Relaxed surfaces of Mg2Rh3Si (Cmmm)

Miller indices refer to the conventional cell with roughly a = 4.3 Å, b = 12.8 Å, c = 6.2 Å. A slab's termination, or an adsorbate's site, needn't be the most stable one. Unless it was free, the lattice is the bulk crystal's, which may come from another functional.

A (010) slab (8 Mg, 12 Rh and 4 Si atoms), relaxed in RPBE with the first 8 atoms held:
24
Lattice="4.3108 0 0 0 6.2465 0 0 0 25.2114" pbc="T T F"
Rh 2.155 1.724 11.386
Rh 2.155 4.522 11.386
Mg 0 0 11.482
Si 0 3.123 11.579
Mg 2.155 0 13.632
Rh 0 1.659 13.632
Mg 2.155 3.123 13.632
Rh 0 4.588 13.632
Mg 0 3.123 6.866
Mg 0 0 7.127
Rh 2.155 1.651 7.367
Rh 2.155 4.595 7.367
Si 2.155 3.123 9.262
Mg 2.155 0 9.37
Rh 0 1.742 9.405
Rh 0 4.504 9.405
Si 0 3.123 15.681
Mg 0 0 15.814
Rh 2.155 1.686 15.853
Rh 2.155 4.56 15.853
Rh 0 1.774 17.804
Rh 0 4.472 17.804
Si 2.155 3.123 17.878
Mg 2.155 0 18.101

A (010) slab with CO added as an adsorbate (1 C, 16 Mg, 1 O, 24 Rh and 8 Si atoms), relaxed in RPBE with the first 32 atoms held:
50
Lattice="4.3108 6.2465 0 -4.3108 6.2465 0 0 0 25.2114" pbc="T T F"
Mg -2.155 6.247 5.86
Mg 2.155 6.247 5.86
Si -2.155 3.123 6.083
Si 2.155 3.123 6.083
Rh 0 1.774 6.157
Rh 0 4.472 6.157
Rh 0 8.021 6.157
Rh 0 10.719 6.157
Mg 0 0 8.147
Rh -2.155 4.56 8.108
Rh 2.155 4.56 8.108
Mg 0 6.247 8.147
Rh -2.155 7.933 8.108
Rh 2.155 7.933 8.108
Si 0 3.123 8.28
Si 0 9.37 8.28
Rh 0 1.659 10.329
Mg -2.155 3.123 10.329
Mg 2.155 3.123 10.329
Rh 0 4.588 10.329
Mg -2.155 6.247 10.329
Mg 2.155 6.247 10.329
Rh 0 7.905 10.329
Rh 0 10.834 10.329
Si 0 3.123 12.382
Si 0 9.37 12.382
Mg 0 0 12.479
Mg 0 6.247 12.479
Rh -2.155 4.522 12.576
Rh 2.155 4.522 12.576
Rh -2.155 7.971 12.576
Rh 2.155 7.971 12.576
Rh -0.002 1.746 14.558
Rh 0.048 4.508 14.572
Mg -2.156 6.247 14.585
Mg 2.156 6.248 14.612
Rh 0.002 7.992 14.558
Rh -0.048 10.754 14.573
Si 2.156 3.138 14.702
Si 2.155 9.356 14.689
Rh -2.155 4.582 16.552
Rh -2.155 7.914 16.573
Rh 2.156 7.928 16.598
Rh 2.156 4.672 16.834
Mg -4.293 6.265 16.843
Mg -0.018 6.265 16.842
Mg 0.012 3.139 17.107
Mg -0.011 9.385 17.108
C 2.154 4.928 18.683
O 2.153 5.058 19.848

A (010) slab with CO added as an adsorbate (1 C, 16 Mg, 1 O, 24 Rh and 8 Si atoms), relaxed in RPBE with the first 32 atoms held:
50
Lattice="4.3108 6.2465 0 -4.3108 6.2465 0 0 0 25.2114" pbc="T T F"
Mg 0 3.123 5.616
Mg 0 9.37 5.616
Mg 0 0 5.877
Mg 0 6.247 5.877
Rh -2.155 4.595 6.117
Rh 2.155 4.595 6.117
Rh -2.155 7.898 6.117
Rh 2.155 7.898 6.117
Si -2.155 3.123 8.012
Si 2.155 3.123 8.012
Mg -2.155 6.247 8.12
Mg 2.155 6.247 8.12
Rh 0 1.742 8.155
Rh 0 4.504 8.155
Rh 0 7.989 8.155
Rh 0 10.751 8.155
Rh -2.155 4.522 10.136
Rh 2.155 4.522 10.136
Rh -2.155 7.971 10.136
Rh 2.155 7.971 10.136
Mg 0 0 10.232
Mg 0 6.247 10.232
Si 0 3.123 10.329
Si 0 9.37 10.329
Rh 0 1.659 12.382
Mg -2.155 3.123 12.382
Mg 2.155 3.123 12.382
Rh 0 4.588 12.382
Mg -2.155 6.247 12.382
Mg 2.155 6.247 12.382
Rh 0 7.905 12.382
Rh 0 10.834 12.382
Si 0 3.124 14.387
Si 0 9.351 14.432
Mg 0 0.006 14.568
Rh -2.077 4.554 14.635
Rh 2.077 4.554 14.635
Mg 0 6.261 14.586
Rh -2.141 7.93 14.607
Rh 2.141 7.93 14.607
Rh 0 1.944 16.505
Rh 0 10.686 16.492
Rh 0 8.013 16.586
Si -2.128 9.392 16.648
Si 2.128 9.392 16.648
Rh 0 4.665 16.86
Mg -2.216 6.284 16.875
Mg 2.216 6.284 16.875
C 0 5.005 18.69
O -0.001 5.169 19.845

A (010) slab with CO added as an adsorbate (1 C, 16 Mg, 1 O, 24 Rh and 8 Si atoms), relaxed in RPBE with the first 32 atoms held:
50
Lattice="4.3108 6.2465 0 -4.3108 6.2465 0 0 0 25.2114" pbc="T T F"
Mg 0 3.123 5.616
Mg 0 9.37 5.616
Mg 0 0 5.877
Mg 0 6.247 5.877
Rh -2.155 4.595 6.117
Rh 2.155 4.595 6.117
Rh -2.155 7.898 6.117
Rh 2.155 7.898 6.117
Si -2.155 3.123 8.012
Si 2.155 3.123 8.012
Mg -2.155 6.247 8.12
Mg 2.155 6.247 8.12
Rh 0 1.742 8.155
Rh 0 4.504 8.155
Rh 0 7.989 8.155
Rh 0 10.751 8.155
Rh -2.155 4.522 10.136
Rh 2.155 4.522 10.136
Rh -2.155 7.971 10.136
Rh 2.155 7.971 10.136
Mg 0 0 10.232
Mg 0 6.247 10.232
Si 0 3.123 10.329
Si 0 9.37 10.329
Rh 0 1.659 12.382
Mg -2.155 3.123 12.382
Mg 2.155 3.123 12.382
Rh 0 4.588 12.382
Mg -2.155 6.247 12.382
Mg 2.155 6.247 12.382
Rh 0 7.905 12.382
Rh 0 10.834 12.382
Si 0.001 3.124 14.357
Si 0.001 9.369 14.357
Rh -2.099 4.548 14.649
Rh 2.102 4.547 14.649
Mg -4.31 6.247 14.591
Mg 0.002 6.247 14.596
Rh -2.099 7.945 14.649
Rh 2.102 7.946 14.649
Rh 0.002 2.051 16.48
Rh 0.002 10.442 16.48
Si -2.153 3.123 16.742
Si -2.153 9.37 16.742
Rh 0.002 4.757 16.818
Rh 0.002 7.736 16.818
Mg -2.363 6.247 16.889
Mg 2.367 6.247 16.889
C 0.002 6.247 18.178
O 0.001 6.247 19.377

A (100) slab (20 Mg, 30 Rh and 10 Si atoms), relaxed in r2SCAN:
60
Lattice="6.1235 0 0 0 12.7265 0 0 0 22.8243" pbc="T T F"
Mg 3.062 0 6.888
Mg 0 0 7.026
Mg 0 4.275 7.017
Mg 0 8.452 7.017
Rh 1.667 6.363 7.191
Rh 4.457 6.363 7.191
Rh 1.697 2.274 7.312
Rh 4.427 2.274 7.312
Si 3.062 4.354 7.303
Si 3.062 8.373 7.303
Rh 1.697 10.453 7.312
Rh 4.427 10.453 7.312
Rh 1.623 0 9.21
Rh 4.501 0 9.21
Mg 0 6.363 9.248
Si 3.062 2.005 9.311
Mg 0 2.115 9.29
Rh 1.656 4.191 9.347
Rh 4.467 4.191 9.347
Mg 3.062 6.363 9.316
Rh 1.656 8.536 9.347
Rh 4.467 8.536 9.347
Mg 0 10.611 9.29
Si 3.062 10.721 9.311
Mg 0 0 11.412
Mg 3.062 0 11.412
Rh 1.672 2.203 11.412
Rh 4.451 2.203 11.412
Mg 0 4.253 11.412
Si 3.062 4.343 11.412
Rh 1.604 6.363 11.412
Rh 4.519 6.363 11.412
Si 3.062 8.384 11.412
Mg 0 8.473 11.412
Rh 1.672 10.524 11.412
Rh 4.451 10.524 11.412
Si 3.062 2.005 13.514
Mg 0 2.115 13.534
Rh 1.656 4.191 13.477
Rh 4.467 4.191 13.477
Mg 3.062 6.363 13.509
Rh 1.656 8.536 13.477
Rh 4.467 8.536 13.477
Mg 0 10.611 13.534
Si 3.062 10.721 13.514
Rh 1.623 0 13.614
Rh 4.501 0 13.614
Mg 0 6.363 13.576
Rh 1.697 2.274 15.513
Rh 4.427 2.274 15.513
Si 3.062 4.354 15.521
Si 3.062 8.373 15.521
Rh 1.697 10.453 15.513
Rh 4.427 10.453 15.513
Rh 1.667 6.363 15.633
Rh 4.457 6.363 15.633
Mg 0 0 15.798
Mg 0 4.275 15.807
Mg 0 8.452 15.807
Mg 3.062 0 15.936

A (010) slab (8 Mg, 12 Rh and 4 Si atoms), relaxed in r2SCAN with the first 8 atoms held:
24
Lattice="4.2422 0 0 0 6.1235 0 0 0 25.042" pbc="T T F"
Mg 0 0 11.509
Rh 2.121 1.618 11.509
Mg 0 3.062 11.509
Rh 2.121 4.505 11.509
Si 2.121 3.062 13.533
Mg 2.121 0 13.627
Rh 0 1.678 13.714
Rh 0 4.445 13.714
Mg 0 0 7.099
Si 0 3.062 7.321
Rh 2.121 1.728 7.404
Rh 2.121 4.395 7.404
Rh 0 1.642 9.328
Rh 0 4.482 9.328
Mg 2.121 0 9.361
Si 2.121 3.062 9.491
Mg 0 0 15.707
Rh 2.121 1.695 15.676
Rh 2.121 4.429 15.676
Si 0 3.062 15.811
Rh 0 1.609 17.682
Rh 0 4.515 17.682
Mg 2.121 0 17.922
Mg 2.121 3.062 18.16

A (132) slab (20 Mg, 30 Rh and 10 Si atoms), relaxed in r2SCAN:
60
Lattice="8.999 0 0 2.9997 8.5726 0 0 0 23.2021" pbc="T T F"
Mg 9.038 2.167 6.989
Mg 2.999 6.494 7.147
Mg 6.02 6.444 7.2
Mg 8.985 6.509 7.167
Rh 1.594 0.153 7.343
Rh 7.407 0.199 7.338
Rh 4.509 0.45 7.274
Rh 4.428 4.017 7.399
Rh 7.53 4.218 7.449
Si 2.866 2.151 7.473
Si 6.111 2.217 7.519
Rh 1.579 4.239 7.576
Rh 1.492 2.238 9.444
Rh 7.564 2.192 9.438
Si 8.936 4.236 9.406
Rh 4.489 6.341 9.448
Mg 3.007 8.541 9.436
Rh 4.434 2.198 9.451
Si 3.077 4.322 9.51
Mg 6 4.276 9.462
Rh 10.425 6.307 9.484
Mg 6.005 8.544 9.464
Mg 8.977 8.569 9.465
Rh 7.553 6.367 9.56
Rh 10.442 4.324 11.441
Rh 4.498 4.314 11.544
Rh 7.565 4.416 11.533
Si 5.919 6.33 11.55
Mg 2.984 2.102 11.59
Mg 5.999 2.099 11.601
Mg 9.014 2.096 11.612
Mg 3 6.386 11.601
Si 9.08 6.441 11.652
Rh 7.433 8.355 11.669
Rh 10.5 8.457 11.658
Rh 4.556 8.447 11.761
Rh 7.446 6.404 13.642
Mg 6.022 4.202 13.737
Mg 8.994 4.227 13.738
Rh 4.573 6.464 13.718
Si 11.922 8.449 13.692
Mg 8.998 8.495 13.741
Rh 1.508 1.96 13.758
Rh 4.435 2.006 13.764
Rh 7.564 2.001 13.752
Mg 2.993 4.23 13.767
Rh 10.509 6.43 13.754
Si 6.062 8.535 13.796
Rh 4.42 8.532 15.626
Si 5.888 1.981 15.683
Si 9.133 2.048 15.729
Rh 7.571 0.181 15.804
Rh 7.468 8.553 15.753
Rh 7.489 3.749 15.929
Rh 4.592 4 15.864
Rh 10.405 4.046 15.859
Mg 6.013 6.263 16.035
Mg 8.979 6.327 16.002
Mg 3 6.277 16.055
Mg 2.96 2.032 16.213

A (001) slab (8 Mg, 12 Rh and 4 Si atoms), relaxed in r2SCAN with the first 12 atoms held:
24
Lattice="4.2422 0 0 -2.1211 6.3632 0 0 0 24.9687" pbc="T T F"
Mg 0 0 10.232
Si 2.121 2.024 10.232
Si 0 4.339 10.232
Rh 0 2.205 11.615
Rh 2.121 4.158 11.615
Rh 2.121 0 11.675
Mg 0 0 13.294
Mg 2.121 2.118 13.294
Mg 0 4.245 13.294
Rh 2.121 0 14.912
Rh 0 2.205 14.972
Rh 2.121 4.158 14.972
Mg 2.121 2.119 7.215
Mg 0 4.244 7.215
Mg 0 0 7.254
Rh 2.121 0 8.755
Rh 0 2.201 8.814
Rh 2.121 4.162 8.814
Mg 0 0 16.394
Si 2.121 2.003 16.393
Si 0 4.36 16.393
Rh 2.121 0 17.734
Rh 0 2.263 17.653
Rh 2.121 4.1 17.653

A (110) slab (24 Mg, 36 Rh and 12 Si atoms), relaxed in r2SCAN:
72
Lattice="6.1235 0 0 0 13.4149 0 0 0 26.4134" pbc="T T F"
Mg 3.062 0.075 6.993
Mg 0 0.297 7.133
Rh 1.715 2.089 8.046
Rh 4.408 2.089 8.046
Rh 1.732 8.727 8.059
Rh 4.391 8.727 8.059
Mg 0 4.06 8.379
Mg 0 10.673 8.363
Si 3.062 4.079 8.705
Si 3.062 10.685 8.663
Rh 1.621 12.66 9.011
Rh 4.502 12.66 9.011
Rh 1.653 5.995 9.118
Rh 4.471 5.995 9.118
Si 3.062 1.194 9.839
Mg 0 7.98 9.835
Mg 0 1.316 9.875
Si 3.062 7.876 9.852
Rh 1.647 9.977 10.531
Rh 4.477 9.977 10.531
Rh 1.651 3.288 10.579
Rh 4.473 3.288 10.579
Mg 0 12.066 11.12
Mg 3.062 12.085 11.132
Mg 0 5.363 11.151
Mg 3.062 5.38 11.196
Rh 1.683 0.75 11.884
Rh 4.441 0.75 11.884
Rh 1.676 7.465 11.9
Rh 4.447 7.465 11.9
Mg 0 2.696 12.583
Si 3.062 2.802 12.568
Mg 0 9.397 12.558
Si 3.062 9.493 12.551
Rh 1.617 4.702 13.24
Rh 4.507 4.702 13.24
Rh 1.617 11.396 13.173
Rh 4.507 11.396 13.173
Si 3.062 13.296 13.845
Mg 0 13.402 13.831
Si 3.062 6.605 13.862
Mg 0 6.701 13.856
Rh 1.683 1.933 14.53
Rh 4.441 1.933 14.53
Rh 1.676 8.633 14.513
Rh 4.447 8.633 14.513
Mg 3.062 10.718 15.217
Mg 0 4.032 15.293
Mg 3.062 4.013 15.281
Mg 0 10.735 15.263
Rh 1.651 12.81 15.835
Rh 4.473 12.81 15.835
Rh 1.647 6.121 15.883
Rh 4.477 6.121 15.883
Mg 0 1.367 16.539
Si 3.062 1.489 16.574
Mg 0 8.118 16.579
Si 3.062 8.222 16.561
Rh 1.653 10.103 17.295
Rh 4.471 10.103 17.295
Rh 1.621 3.438 17.403
Rh 4.502 3.438 17.403
Si 3.062 12.019 17.709
Si 3.062 5.412 17.75
Mg 0 12.038 18.035
Mg 0 5.425 18.05
Rh 1.715 0.594 18.368
Rh 4.408 0.594 18.368
Rh 1.732 7.371 18.355
Rh 4.391 7.371 18.355
Mg 0 2.386 19.28
Mg 3.062 2.608 19.421
